Relaxed structures: amorphous Mo52Ta26Si22

A learned potential made each cell by melting and quenching, and DFT then relaxed it at 0 K.

A cell of the glass, with its volume free (52 Mo, 22 Si and 26 Ta atoms), relaxed in r2SCAN:
100
Lattice="11.6938 0 0 0 11.6938 0 0 0 11.6938" pbc="T T T"
Ta 0.319 9.476 0.018
Mo 4.52 7.489 0.06
Mo 10.408 3.72 0.244
Mo 7.991 10.042 0.402
Mo 4.991 3.302 0.56
Mo 3.091 9.56 0.668
Si 6.135 5.634 0.753
Mo 9.211 1.266 0.854
Ta 8.781 5.96 0.915
Si 1.027 4.351 0.963
Mo 2.7 2.608 1.424
Mo 5.754 9.928 1.508
Ta 1.965 6.885 1.563
Ta 1.719 11.596 1.637
Si 6.761 2.432 1.938
Mo 10.456 11.011 1.855
Mo 9.935 8.066 2.171
Mo 6.779 7.6 2.297
Ta 4.78 0.53 2.396
Ta 11.629 2.242 2.416
Mo 9.023 3.404 2.476
Mo 4.227 5.628 2.489
Ta 11.372 5.518 2.69
Mo 7.576 0.325 2.807
Mo 4.033 8.371 2.879
Ta 0.773 8.991 2.899
Si 8.224 9.737 2.916
Ta 6.645 4.921 3.345
Mo 1.908 4.162 3.499
Si 8.961 5.958 3.452
Ta 4.607 2.988 3.634
Mo 2.437 1.368 3.872
Mo 2.997 10.435 3.928
Mo 0.321 11.52 3.983
Si 9.729 1.278 4.108
Ta 5.945 9.797 4.298
Mo 2.372 7.085 4.379
Si 10.339 9.547 4.456
Mo 7.28 2.244 4.581
Ta 10.174 3.999 4.718
Mo 5.395 7.029 4.845
Ta 8.239 8.006 4.757
Ta 10.878 6.978 4.981
Si 3.92 5.034 5.182
Mo 5.038 0.588 5.278
Ta 0.252 2.172 5.62
Ta 8.191 11.034 5.597
Mo 1.237 5.075 5.763
Ta 0.97 9.271 5.834
Mo 2.934 2.813 5.919
Mo 7.965 5.342 5.868
Mo 3.912 9.31 6.179
Mo 10.82 11.446 6.217
Mo 5.818 3.424 6.392
Ta 2.141 0.039 6.543
Ta 9.055 2.373 6.703
Mo 3.11 6.904 6.848
Mo 6.976 8.298 6.866
Si 5.929 10.511 6.92
Si 0.518 7.155 7.146
Mo 5.51 5.931 7.307
Mo 10.707 4.644 7.362
Mo 9.558 6.967 7.411
Si 4.289 1.641 7.515
Ta 6.761 1.104 7.724
Si 1.238 3.462 7.703
Si 9.435 9.484 7.769
Si 9.215 0.119 8.029
Mo 3.544 4.208 8.333
Mo 11.339 1.642 8.361
Mo 7.557 4.106 8.4
Ta 2.255 8.959 8.505
Mo 0.124 10.809 8.694
Mo 4.312 11.101 8.748
Si 7.411 6.838 8.792
Mo 5.291 8.43 8.804
Mo 2.266 1.383 8.92
Mo 1.265 5.868 9.005
Mo 7.359 10.4 9.053
Mo 11.163 8.186 9.244
Si 3.686 6.625 9.297
Si 9.824 3.451 9.398
Mo 5.372 2.555 9.611
Mo 8.473 1.554 9.846
Ta 9.525 5.918 9.902
Mo 5.773 5.346 9.975
Mo 0.617 3.714 10.142
Si 2.077 10.967 10.346
Ta 9.838 10.83 10.419
Si 3.039 2.89 10.596
Si 1.947 7.636 10.767
Si 5.433 10.006 10.752
Mo 7.03 7.829 11.084
Ta 0.191 1.101 11.225
Mo 3.005 5.225 11.341
Si 9.626 8.18 11.288
Ta 6.505 0.716 11.357
Ta 7.661 3.615 11.404
Mo 3.843 0.611 11.481
Mo 11.573 6.42 11.566

A cell of the glass, with its volume free (52 Mo, 22 Si and 26 Ta atoms), relaxed in r2SCAN:
100
Lattice="11.6712 0 0 0 11.6712 0 0 0 11.6712" pbc="T T T"
Ta 2.965 3.768 0.101
Mo 2.109 9.705 0.101
Mo 0.574 5.243 0.529
Si 5.51 7.74 0.595
Mo 11.575 0.001 0.708
Mo 4.899 1.401 0.758
Mo 7.486 2.737 0.778
Si 11.431 9.062 0.834
Mo 9.882 6.883 0.866
Mo 7.514 11.543 0.969
Mo 9.592 4.2 1.084
Mo 5.166 10.139 1.193
Mo 6.897 5.71 1.45
Mo 4.166 5.897 1.693
Mo 7.787 8.702 1.719
Si 9.617 1.57 1.829
Mo 0.388 3.013 1.842
Mo 2.866 11.44 1.839
Mo 1.215 7.206 1.91
Si 3.455 8.385 1.918
Mo 5.114 3.406 2.315
Si 2.81 2.233 2.399
Mo 9.754 10.594 2.468
Si 11.101 5.473 2.94
Si 7.576 3.813 3.042
Ta 1.223 9.674 3.035
Ta 11.643 0.771 3.232
Mo 7.377 1.206 3.232
Ta 2.26 4.869 3.21
Mo 5.869 7.898 3.226
Mo 10.463 8.202 3.153
Si 6.48 10.473 3.326
Mo 4.83 0.793 3.561
Ta 8.542 6.338 3.574
Mo 9.846 3.084 3.792
Mo 3.951 10.011 3.876
Ta 5.723 5.288 4.17
Si 0.972 2.976 4.463
Ta 3.375 7.285 4.468
Ta 8.344 9.356 4.647
Ta 2.121 0.414 4.748
Si 9.365 0.408 4.694
Mo 3.574 2.924 4.849
Ta 0.611 7.27 5.07
Ta 11.253 10.201 5.085
Ta 6.229 2.626 5.275
Si 8.072 4.514 5.499
Ta 10.709 4.743 5.57
Mo 5.534 9.468 5.791
Mo 6.897 6.974 5.866
Mo 2.265 9.543 5.922
Mo 11.191 1.611 5.962
Ta 7.161 11.647 6.124
Mo 9.749 7.781 6.214
Ta 1.594 4.904 6.294
Mo 4.152 5.094 6.286
Ta 4.216 0.298 6.486
Mo 8.83 2.268 6.875
Ta 2.007 2.193 7.075
Mo 9.794 10.783 7.058
Si 0.812 11.44 7.053
Si 4.504 2.826 7.265
Ta 6.513 4.519 7.638
Mo 0.244 8.958 7.617
Ta 7.386 9.184 7.643
Mo 9.109 5.334 7.655
Si 11.407 6.42 7.69
Mo 2.263 7.113 7.741
Ta 4.974 7.149 7.716
Si 3.907 9.509 7.736
Mo 6.552 1.789 8.118
Mo 11.157 3.615 8.167
Si 7.368 6.76 8.622
Mo 5.632 11.071 8.702
Mo 11.293 1.201 8.862
Mo 2.439 11.242 8.901
Mo 3.736 4.612 8.969
Ta 9.678 8.282 8.996
Ta 8.5 11.445 9.179
Mo 4.136 1.652 9.515
Si 1.811 2.624 9.539
Ta 1.232 5.15 9.481
Si 2.106 8.87 9.464
Mo 8.665 3.024 9.57
Ta 11.549 10.508 9.976
Mo 10.176 5.514 10.091
Mo 4.637 8.895 10.107
Mo 5.427 6.102 10.262
Mo 0.18 7.603 10.375
Si 6.744 1.143 10.561
Ta 5.736 3.542 10.613
Si 6.856 9.96 10.751
Mo 11.472 3.067 10.909
Si 7.861 5.012 10.899
Mo 7.693 7.558 10.928
Si 4.02 11.23 10.934
Mo 9.556 1.162 11.101
Ta 2.869 6.843 11.106
Mo 9.338 9.721 11.365
Mo 2.012 1.134 11.502

A cell of the glass, with its volume free (52 Mo, 22 Si and 26 Ta atoms), relaxed in r2SCAN:
100
Lattice="11.6669 0 0 0 11.6669 0 0 0 11.6669" pbc="T T T"
Mo 7.93 8.531 0.298
Mo 2.205 9.955 0.306
Mo 4.274 2.39 0.532
Mo 0.32 3.508 0.674
Si 5.557 7.463 0.697
Mo 2.004 1.049 0.842
Ta 7.465 5.869 0.847
Ta 9.354 1.769 0.946
Mo 9.616 4.524 0.86
Mo 6.794 3.267 0.984
Si 9.934 6.994 1.074
Mo 6.766 0.689 1.207
Si 8.887 10.784 1.188
Mo 11.332 11.036 1.244
Si 2.002 6.013 1.321
Mo 0.752 8.262 1.746
Ta 4.535 5.289 1.805
Mo 4.273 11.473 1.89
Ta 3.69 8.347 2.217
Mo 2.269 3.654 2.251
Ta 6.684 9.944 2.304
Mo 11.521 5.562 2.586
Ta 0.102 1.52 2.762
Mo 5.113 2.639 2.818
Mo 9.514 8.904 2.777
Mo 1.992 10.901 2.948
Mo 6.647 7.503 2.959
Mo 9.961 3.639 3.305
Mo 9.245 0.214 3.506
Mo 7.807 2.367 3.5
Mo 6.625 4.848 3.6
Mo 2.966 1.713 3.698
Ta 9.129 6.38 3.707
Ta 2.085 6.271 3.903
Mo 6.174 0.361 3.963
Mo 11.324 10.3 4.006
Si 4.694 6.669 4.139
Si 11.478 7.689 4.215
Mo 2.152 8.976 4.45
Mo 0.961 3.523 4.623
Mo 3.813 4.342 4.654
Ta 5.079 9.283 4.658
Mo 7.837 10.083 4.969
Ta 0.81 0.841 5.433
Mo 3.561 11.616 5.367
Mo 10.236 2.404 5.493
Mo 5.521 2.524 5.501
Mo 7.389 7.143 5.646
Ta 8.198 4.308 5.665
Ta 10.998 5.547 5.824
Si 9.98 11.305 6.034
Si 5.749 5.057 6.101
Ta 9.775 8.562 6.085
Mo 7.963 1.271 6.169
Si 2.912 2.395 6.234
Si 2.008 5.119 6.29
Si 5.895 11.252 6.321
Mo 3.922 6.926 6.502
Mo 1.284 7.576 6.472
Si 3.3 9.495 6.637
Ta 0.577 10.055 6.844
Ta 5.894 8.662 7.354
Ta 0.657 3.204 7.485
Si 9.119 6.458 7.516
Ta 2.162 0.306 7.845
Mo 3.889 4.226 7.833
Mo 4.659 1.248 7.872
Mo 9.362 3.812 7.859
Ta 6.531 3.208 8.008
Mo 7.744 10.994 7.998
Mo 10.853 0.996 8.108
Mo 6.799 5.847 8.232
Si 10.26 10.158 8.48
Mo 11.253 7.858 8.59
Si 11.085 5.378 8.704
Ta 1.815 6.083 8.738
Si 8.505 1.697 8.845
Si 4.349 6.511 8.944
Mo 8.438 8.565 9.049
Si 5.324 10.647 8.999
Ta 3.2 8.994 9.071
Mo 1.881 2.193 9.719
Si 4.524 2.787 9.793
Mo 0.731 10.739 9.918
Mo 6.133 7.856 9.994
Ta 10.619 3.304 10.133
Mo 9.071 6.17 10.15
Mo 6.449 1.127 10.276
Ta 3.538 0.215 10.444
Mo 7.885 3.735 10.392
Si 1.176 8.215 10.481
Si 7.193 10.384 10.517
Ta 9.421 11.582 10.453
Mo 5.45 5.032 10.733
Ta 2.764 4.5 10.935
Si 11.587 1.171 11.131
Mo 0.127 6.084 11.207
Mo 3.31 7.225 11.25
Ta 10.509 9.003 11.227
Ta 4.962 9.833 11.557

A cell of the glass, with its volume free (52 Mo, 22 Si and 26 Ta atoms), relaxed in r2SCAN:
100
Lattice="11.6854 0 0 0 11.6854 0 0 0 11.6854" pbc="T T T"
Mo 8.145 0.46 0.013
Si 10.685 0.987 0.262
Si 4.121 4.015 0.373
Mo 4.661 1.58 0.478
Mo 9.429 3.26 0.526
Mo 8.628 6.253 0.5
Mo 1.702 0.571 0.607
Si 3.651 10.653 0.575
Mo 5.169 6.158 1.168
Mo 10.876 10.483 1.339
Mo 0.162 2.942 1.358
Ta 1.972 5.188 1.502
Mo 3.036 7.764 1.475
Si 7.124 2.232 1.556
Mo 5.301 9.134 1.668
Ta 7.921 10.026 1.843
Ta 10.733 5.615 1.888
Mo 2.66 2.564 2.17
Ta 7.493 4.663 2.165
Mo 0.604 8.051 2.186
Si 1.58 10.287 2.166
Mo 6.142 0.204 2.434
Mo 9.272 1.077 2.397
Mo 9.841 8.176 2.538
Ta 7.153 7.473 2.916
Mo 3.485 0.078 2.963
Mo 5.059 2.824 3.083
Si 9.868 3.45 3.115
Mo 0.474 0.847 3.186
Si 4.665 7.31 3.392
Si 9.919 10.709 3.638
Si 1.796 6.571 3.938
Ta 0.735 3.965 3.973
Si 3.334 4.428 3.985
Mo 3.023 9.077 3.994
Mo 8.689 5.766 4.199
Ta 5.746 9.79 4.223
Ta 7.497 2.686 4.259
Ta 5.8 5.209 4.455
Mo 11.079 6.906 4.582
Ta 0.356 9.869 4.619
Mo 7.877 11.598 4.568
Mo 2.671 2.053 4.838
Mo 10.35 1.492 4.877
Ta 8.697 8.808 5.03
Mo 5.281 0.767 5.149
Mo 10.087 4.058 5.552
Mo 3.763 6.503 5.588
Si 0.836 0.435 5.878
Mo 3.186 10.901 5.874
Mo 5.184 2.914 6.247
Mo 6.712 7.312 6.227
Si 0.619 2.985 6.44
Mo 7.651 4.512 6.425
Si 4.64 8.821 6.442
Ta 2.014 8.312 6.454
Mo 2.935 4.247 6.598
Si 9.282 6.492 6.617
Mo 6.785 10.418 6.606
Ta 0.583 5.724 6.675
Ta 9.947 10.924 6.652
Ta 8.084 1.668 6.779
Mo 11.062 8.311 6.759
Si 5.381 5.22 7.365
Ta 2.63 1.458 7.591
Mo 5.316 0.692 7.948
Mo 1.033 10.534 7.909
Mo 11.058 1.405 7.964
Mo 10.083 4.078 8.057
Ta 8.639 8.703 8.105
Mo 3.892 7.104 8.242
Mo 3.427 9.922 8.504
Mo 6.858 3.447 8.617
Mo 1.245 4.204 8.715
Ta 7.589 6.202 8.771
Ta 7.827 11.46 8.793
Ta 5.974 8.968 8.87
Mo 10.458 6.545 9.005
Mo 1.369 7.486 9.077
Si 11.106 9.03 9.105
Ta 4.219 3.238 9.347
Si 1.052 0.707 9.758
Ta 8.918 2.106 9.751
Mo 5.28 5.808 9.982
Mo 10.433 11.143 9.995
Mo 3.569 0.395 10.085
Si 6.171 1.444 10.157
Si 9.029 4.686 10.235
Si 11.309 2.862 10.253
Mo 2.843 5.698 10.579
Si 8.321 9.801 10.739
Mo 3.83 8.392 10.821
Ta 1.379 9.844 10.866
Mo 2.044 2.941 11.025
Mo 11.57 5.218 11.006
Mo 5.891 10.695 11.03
Ta 6.665 3.847 11.321
Ta 6.733 7.854 11.413
Ta 10.334 8.172 11.421
Si 1.149 7.249 11.595

A cell of the glass, with its volume free (52 Mo, 22 Si and 26 Ta atoms), relaxed in r2SCAN:
100
Lattice="11.6802 0 0 0 11.6802 0 0 0 11.6802" pbc="T T T"
Si 4.744 6.211 0.102
Mo 7.136 7.024 0.096
Mo 8.637 4.926 0.281
Ta 4.977 8.868 0.306
Si 7.725 9.43 0.28
Si 0.978 11.241 0.366
Si 8.91 1.736 0.515
Mo 3.824 11.465 0.784
Si 4.54 2.276 0.914
Mo 1.93 1.969 1.053
Mo 10.939 3.386 1.156
Mo 1.408 4.86 1.174
Mo 2.302 9.238 1.338
Ta 6.041 4.502 1.402
Mo 9.548 8.066 1.628
Si 6.038 10.863 1.843
Si 0.657 7.279 1.912
Mo 8.54 11.156 2.014
Mo 6.664 1.515 2.062
Si 5.611 7.135 2.296
Ta 10.942 0.94 2.417
Si 7.878 6.182 2.427
Ta 11.481 9.836 2.35
Mo 3.268 6.848 2.55
Ta 8.293 3.436 2.569
Ta 3.496 4.061 2.606
Ta 10.421 5.638 2.704
Mo 7.221 8.84 2.827
Mo 1.963 11.405 2.87
Mo 4.329 9.613 2.985
Ta 4.023 1.16 3.418
Mo 1.311 2.501 3.709
Si 8.647 1.058 3.978
Si 5.645 3.075 3.989
Ta 1.191 5.534 4
Mo 1.986 8.575 4.243
Mo 10.592 3.467 4.253
Mo 6.027 5.526 4.276
Mo 11.227 7.932 4.268
Ta 9.433 10.236 4.255
Mo 6.423 11.286 4.426
Si 8.63 4.951 4.602
Ta 8.567 7.436 4.668
Mo 5.23 8.217 4.894
Ta 0.479 10.932 4.956
Mo 3.317 3.447 5.236
Mo 3.487 6.101 5.302
Ta 3.59 10.713 5.265
Mo 7.69 2.832 5.445
Mo 10.652 1.443 5.569
Mo 7.48 9.357 5.969
Mo 2.062 1.153 6.16
Mo 10.437 6.004 6.214
Mo 5.275 1.434 6.324
Ta 0.702 3.79 6.284
Mo 1.191 7.012 6.542
Ta 10.372 9.169 6.533
Ta 8.098 0.314 6.609
Mo 5.364 4.154 6.589
Mo 7.681 5.308 6.836
Ta 3.433 8.472 7.122
Si 9.797 3.654 7.212
Mo 5.754 6.991 7.247
Mo 5.635 10.239 7.23
Mo 1.303 10.128 7.386
Si 8.484 7.638 7.509
Si 10.588 11.539 7.477
Mo 3.633 11.494 7.932
Ta 3.387 5.436 7.982
Mo 2.61 2.807 8.116
Mo 7.449 2.95 8.124
Mo 11.475 2.024 8.361
Mo 0.075 4.939 8.574
Ta 10.885 7.66 8.688
Mo 8.754 10.021 8.744
Mo 6.301 0.674 8.764
Si 5.005 2.961 8.807
Mo 1.704 7.524 9.143
Si 1.615 0.595 9.214
Ta 8.899 5.677 9.227
Ta 6.697 8.607 9.425
Si 4.268 7.571 9.541
Mo 11.462 10.386 9.533
Ta 9.057 0.872 9.553
Ta 6.095 5.255 9.614
Si 4.978 10.565 9.943
Mo 9.855 3.362 10.138
Si 1.917 5.232 10.185
Ta 2.526 9.934 10.175
Mo 3.854 1.245 10.321
Mo 1.097 3.026 10.546
Si 9.353 8.08 10.711
Ta 6.725 2.658 10.884
Mo 3.884 4 10.898
Si 11.165 1.346 11.243
Ta 11.229 5.909 11.198
Mo 6.944 11.634 11.243
Mo 0.152 8.683 11.418
Mo 2.519 7.151 11.573
Mo 9.956 10.818 11.591

A cell of the glass, with its volume free (52 Mo, 22 Si and 26 Ta atoms), relaxed in r2SCAN:
100
Lattice="11.6815 0 0 0 11.6815 0 0 0 11.6815" pbc="T T T"
Ta 6.893 6.809 0.132
Mo 8.586 1.632 0.349
Mo 2.643 11.362 0.317
Ta 11.483 10.573 0.512
Ta 7.715 4.114 0.596
Mo 4.937 4.033 0.662
Mo 9.736 6.144 0.782
Mo 4.225 8.808 0.757
Mo 0.674 5.72 0.903
Si 11.442 8.061 1.1
Mo 6.747 11.366 1.206
Mo 8.961 8.885 1.644
Si 10.66 1.551 1.766
Si 5.89 2.002 1.888
Ta 3.056 2.197 1.869
Si 6.447 8.764 2.007
Si 2.885 4.809 2.124
Mo 0.646 3.332 2.175
Si 2.272 9.9 2.256
Mo 5.009 6.319 2.386
Ta 2.172 7.415 2.417
Mo 7.731 6.424 2.63
Mo 4.332 11.377 2.563
Mo 1.139 0.454 2.816
Ta 9.746 4.084 2.763
Ta 9.648 11.206 2.949
Mo 8.226 1.734 3.057
Mo 11.538 9.377 3.226
Mo 6.966 4.031 3.255
Ta 10.503 6.914 3.351
Si 0.925 5.473 3.511
Ta 4.432 8.82 3.622
Mo 6.84 10.691 3.771
Mo 4.512 3.703 3.872
Si 3.421 1.208 4.233
Mo 8.38 8.625 4.261
Ta 10.847 2.006 4.35
Ta 1.979 3.365 4.645
Mo 3.158 6.156 4.597
Mo 6.151 1.571 4.702
Ta 2.007 10.006 4.911
Si 11.506 11.361 4.877
Mo 8.447 5.488 4.983
Mo 5.894 6.44 5.005
Mo 11.214 4.515 5.287
Mo 0.918 7.406 5.292
Si 6.307 3.969 5.68
Si 6.01 9.029 5.669
Mo 10.543 9.235 5.705
Mo 4.474 11.073 5.657
Mo 9.086 11.567 5.688
Ta 8.56 2.708 5.923
Si 10.188 6.768 6.048
Mo 1.672 1.038 6.061
Mo 3.532 8.302 6.221
Mo 4.141 2.072 6.561
Mo 6.737 0.008 6.736
Ta 4.124 4.756 6.776
Mo 8.01 8.15 6.782
Mo 11.012 2.034 7.224
Si 0.693 6.147 7.431
Ta 7.677 5.319 7.511
Ta 11.549 11.144 7.503
Ta 1.671 3.758 7.599
Ta 5.328 7.087 7.625
Mo 2.815 10.861 7.618
Mo 10.356 4.619 7.738
Mo 1.043 8.611 7.754
Mo 6.472 2.616 7.859
Si 8.829 0.957 7.957
Mo 5.648 9.699 8.179
Mo 10.185 7.397 8.401
Si 4.838 0.656 8.619
Ta 8.712 10.089 8.616
Si 3.297 8.706 8.741
Mo 2.874 6.244 8.893
Mo 2.316 1.399 9.173
Mo 7.438 7.585 9.22
Mo 8.725 3.037 9.343
Ta 4.171 3.332 9.318
Si 0.063 2.974 9.444
Si 11.183 9.595 9.537
Mo 6.12 5.084 9.714
Mo 7.148 0.319 9.814
Mo 10.526 0.631 9.916
Mo 0.384 5.773 9.937
Si 1.396 10.895 9.873
Mo 9.041 5.538 10.105
Si 4.983 7.727 10.165
Mo 4.224 10.486 10.249
Si 6.476 2.659 10.578
Ta 9.527 8.245 10.85
Ta 6.802 9.508 11.004
Ta 2.044 3.773 11.118
Ta 1.784 8.428 11.064
Mo 4.467 1.342 11.345
Si 8.949 10.865 11.474
Mo 0.826 1.43 11.607
Ta 10.573 3.533 11.614
Ta 3.49 6.165 11.566
